Relaxed structures: FrCuO

The amount of F in FrCuO was varied, by putting it in place of one O atom in cells of 36, 24 and 12 atoms. In each cell the atoms and the lattice relaxed.

FrCuO (Cmcm), relaxed in r2SCAN:
{"group": "Cmcm", "cell": {"a": 6.179, "b": 10.542, "c": 4.997}, "sites": [["Cu", "4a", 0, 0, 0], ["Fr", "4c", 0, 0.3174, 0.25], ["O", "4c", 0, 0.125, 0.75]]}

FrCuO (Cmcm), relaxed in r2SCAN+rVV10:
{"group": "Cmcm", "cell": {"a": 6.145, "b": 10.327, "c": 4.942}, "sites": [["Cu", "4a", 0, 0, 0], ["Fr", "4c", 0, 0.3207, 0.25], ["O", "4c", 0, 0.1285, 0.75]]}

FrCuO (Cmcm), relaxed in r2SCAN0:
{"group": "Cmcm", "cell": {"a": 6.066, "b": 10.591, "c": 5.074}, "sites": [["Cu", "4a", 0, 0, 0], ["Fr", "4c", 0, 0.314, 0.75], ["O", "4c", 0, 0.1215, 0.25]]}

F substituting for O in FrCuO (Cmcm), 8.33% F, relaxed in r2SCAN:
{"group": "Amm2", "cell": {"a": 9.995, "b": 18.616, "c": 10.588}, "sites": [["Cu", "4c", 0.1232, 0, 0.6648], ["Cu", "4c", 0.3745, 0, 0.6701], ["Cu", "8f", 0.1249, 0.1672, 0.1653], ["Cu", "8f", 0.3749, 0.1663, 0.1642], ["F", "2a", 0, 0, 0.8097], ["Fr", "2a", 0, 0, 0.3421], ["Fr", "2b", 0.5, 0, 0.3491], ["Fr", "4c", 0.2644, 0, 0.9927], ["Fr", "4d", 0, 0.1699, 0.8508], ["Fr", "4e", 0.5, 0.1685, 0.8467], ["Fr", "8f", 0.2516, 0.1671, 0.4821], ["O", "2b", 0.5, 0, 0.7942], ["O", "4c", 0.2502, 0, 0.5453], ["O", "4d", 0, 0.1677, 0.2904], ["O", "4e", 0.5, 0.1656, 0.2889], ["O", "8f", 0.2493, 0.1667, 0.0398]]}

F substituting for O in FrCuO (Cmcm), 8.33% F, relaxed in PBEsol:
{"group": "Amm2", "cell": {"a": 9.957, "b": 18.371, "c": 10.415}, "sites": [["Cu", "4c", 0.1232, 0, 0.6649], ["Cu", "4c", 0.3745, 0, 0.67], ["Cu", "8f", 0.1249, 0.1672, 0.1654], ["Cu", "8f", 0.3749, 0.1663, 0.1642], ["F", "2a", 0, 0, 0.8108], ["Fr", "2a", 0, 0, 0.3423], ["Fr", "2b", 0.5, 0, 0.3497], ["Fr", "4c", 0.2658, 0, 0.9924], ["Fr", "4d", 0, 0.1705, 0.852], ["Fr", "4e", 0.5, 0.1684, 0.8481], ["Fr", "8f", 0.2519, 0.1672, 0.4808], ["O", "2b", 0.5, 0, 0.7961], ["O", "4c", 0.2498, 0, 0.5433], ["O", "4d", 0, 0.1678, 0.2926], ["O", "4e", 0.5, 0.1656, 0.291], ["O", "8f", 0.2492, 0.1668, 0.0377]]}

F substituting for O in FrCuO (Cmcm), 8.33% F, relaxed in r2SCAN+rVV10:
{"group": "Amm2", "cell": {"a": 9.886, "b": 18.435, "c": 10.425}, "sites": [["Cu", "4c", 0.1233, 0, 0.6656], ["Cu", "4c", 0.3743, 0, 0.6701], ["Cu", "8f", 0.1249, 0.1672, 0.1653], ["Cu", "8f", 0.3749, 0.1662, 0.1641], ["F", "2a", 0, 0, 0.8121], ["Fr", "2a", 0, 0, 0.3407], ["Fr", "2b", 0.5, 0, 0.3478], ["Fr", "4c", 0.2642, 0, 0.9947], ["Fr", "4d", 0, 0.1696, 0.8484], ["Fr", "4e", 0.5, 0.1685, 0.8445], ["Fr", "8f", 0.2516, 0.1672, 0.4841], ["O", "2b", 0.5, 0, 0.7967], ["O", "4c", 0.2495, 0, 0.5427], ["O", "4d", 0, 0.1677, 0.2933], ["O", "4e", 0.5, 0.1655, 0.2917], ["O", "8f", 0.2492, 0.1667, 0.0368]]}

F substituting for O in FrCuO (Cmcm), 8.33% F, relaxed in HSE06:
{"group": "Amm2", "cell": {"a": 10.361, "b": 18.343, "c": 10.803}, "sites": [["Cu", "4c", 0.1245, 0, 0.3369], ["Cu", "4c", 0.3731, 0, 0.3307], ["Cu", "8f", 0.1252, 0.1666, 0.8309], ["Cu", "8f", 0.3751, 0.1672, 0.8325], ["F", "2b", 0.5, 0, 0.4616], ["Fr", "2a", 0, 0, 0.0201], ["Fr", "2b", 0.5, 0, 0.0119], ["Fr", "4c", 0.232, 0, 0.6562], ["Fr", "4d", 0, 0.1691, 0.5182], ["Fr", "4e", 0.5, 0.1731, 0.5258], ["Fr", "8f", 0.2471, 0.167, 0.1438], ["O", "2a", 0, 0, 0.4558], ["O", "4c", 0.2478, 0, 0.2165], ["O", "4d", 0, 0.1657, 0.9493], ["O", "4e", 0.5, 0.1675, 0.9515], ["O", "8f", 0.2509, 0.1671, 0.7129]]}

F substituting for O in FrCuO (Cmcm), 12.5% F, spin-polarized, relaxed in r2SCAN:
{"group": "Fmm2", "cell": {"a": 9.991, "b": 12.414, "c": 21.31}, "sites": [["Cu", "8d", 0.1234, 0, 0.6267], ["Cu", "8d", 0.1254, 0, 0.1234], ["Cu", "16e", 0.1249, 0.2495, 0.3766], ["F", "4a", 0, 0, 0.5539], ["Fr", "4a", 0, 0, 0.2848], ["Fr", "4a", 0, 0, 0.7857], ["Fr", "8b", 0.25, 0.25, 0.2188], ["Fr", "8c", 0, 0.2464, 0.0335], ["Fr", "8d", 0.2405, 0, 0.9619], ["O", "4a", 0, 0, 0.0614], ["O", "8b", 0.25, 0.25, 0.4389], ["O", "8c", 0, 0.2494, 0.3146], ["O", "8d", 0.2484, 0, 0.186]]}

F substituting for O in FrCuO (Cmcm), 12.5% F, spin-polarized, relaxed in PBEsol:
{"group": "Fmm2", "cell": {"a": 9.948, "b": 12.253, "c": 20.958}, "sites": [["Cu", "8d", 0.1228, 0, 0.6269], ["Cu", "8d", 0.1255, 0, 0.1235], ["Cu", "16e", 0.1249, 0.2496, 0.3765], ["F", "4a", 0, 0, 0.5529], ["Fr", "4a", 0, 0, 0.2846], ["Fr", "4a", 0, 0, 0.7857], ["Fr", "8b", 0.25, 0.25, 0.2193], ["Fr", "8c", 0, 0.2454, 0.0328], ["Fr", "8d", 0.241, 0, 0.9623], ["O", "4a", 0, 0, 0.0605], ["O", "8b", 0.25, 0.25, 0.4399], ["O", "8c", 0, 0.2494, 0.3134], ["O", "8d", 0.249, 0, 0.187]]}

F substituting for O in FrCuO (Cmcm), 12.5% F, spin-polarized, relaxed in r2SCAN+rVV10:
{"group": "Fmm2", "cell": {"a": 9.915, "b": 12.274, "c": 21.012}, "sites": [["Cu", "8d", 0.1234, 0, 0.6265], ["Cu", "8d", 0.1255, 0, 0.1235], ["Cu", "16e", 0.1249, 0.2495, 0.3766], ["F", "4a", 0, 0, 0.5532], ["Fr", "4a", 0, 0, 0.2851], ["Fr", "4a", 0, 0, 0.786], ["Fr", "8b", 0.25, 0.25, 0.2187], ["Fr", "8c", 0, 0.2461, 0.0336], ["Fr", "8d", 0.2408, 0, 0.9617], ["O", "4a", 0, 0, 0.0604], ["O", "8b", 0.25, 0.25, 0.44], ["O", "8c", 0, 0.2494, 0.3134], ["O", "8d", 0.2489, 0, 0.187]]}

F substituting for O in FrCuO (Cmcm), 25% F, relaxed in r2SCAN (doubtful):
12
Lattice="-6.2149 0 0 3.1074 -5.4324 5.014 -3.1074 5.4324 5.014" pbc="T T T"
O 0 -1.308 1.254
Cu -6.215 0.003 2.516
Fr 0 -3.463 3.58
O -6.215 1.34 3.751
Fr -3.107 1.97 3.941
Cu -6.215 0.067 5.03
Fr -3.107 -2.082 6.268
F 0 -1.48 6.268
Fr -6.215 3.543 6.268
Cu -6.215 0.067 7.505
O -6.215 1.34 8.784
Cu -6.215 0.003 10.02

F substituting for O in FrCuO (Cmcm), 25% F, relaxed in PBEsol:
12
Lattice="-6.1409 0 0 3.0704 -5.3182 4.98 -3.0704 5.3182 4.98" pbc="T T T"
O 0 -1.308 1.245
Cu -6.141 0.007 2.499
Fr 0 -3.394 3.535
O -3.07 -3.975 3.741
O -6.141 1.343 3.728
Fr -3.07 1.924 3.935
Cu -6.141 0.067 5
Fr -3.07 -2.027 6.225
F 0 -1.493 6.225
Fr -6.141 3.464 6.225
Cu -6.141 0.067 7.45
Cu -6.141 0.007 9.951

F substituting for O in FrCuO (Cmcm), 25% F, relaxed in r2SCAN+rVV10:
12
Lattice="-6.1474 0 0 3.0737 -5.3361 4.9632 -3.0737 5.3361 4.9632" pbc="T T T"
O 0 -1.31 1.241
Cu -6.147 0.008 2.491
Fr 0 -3.412 3.555
O -3.074 -3.988 3.726
O -6.147 1.348 3.719
Fr -3.074 1.924 3.89
Cu -6.147 0.06 4.983
Fr -3.074 -2.015 6.204
F 0 -1.502 6.204
Fr -6.147 3.481 6.204
Cu -6.147 0.06 7.425
Cu -6.147 0.008 9.917

F substituting for O in FrCuO (Cmcm), 25% F, relaxed in HSE06:
12
Lattice="-6.172 0 0 3.086 -5.5428 5.218 -3.086 5.5428 5.218" pbc="T T T"
O 0 -1.296 1.304
Cu 0 -0.015 2.604
Fr 0 -3.523 3.668
O -6.172 1.306 3.871
Fr -3.086 2.02 4.159
Cu -6.172 0.081 5.188
Cu -3.086 5.528 5.223
Fr -3.086 -2.254 6.522
F 0 -1.314 6.522
Fr -6.172 3.624 6.522
Cu -6.172 0.081 7.857
O -6.172 1.306 9.174
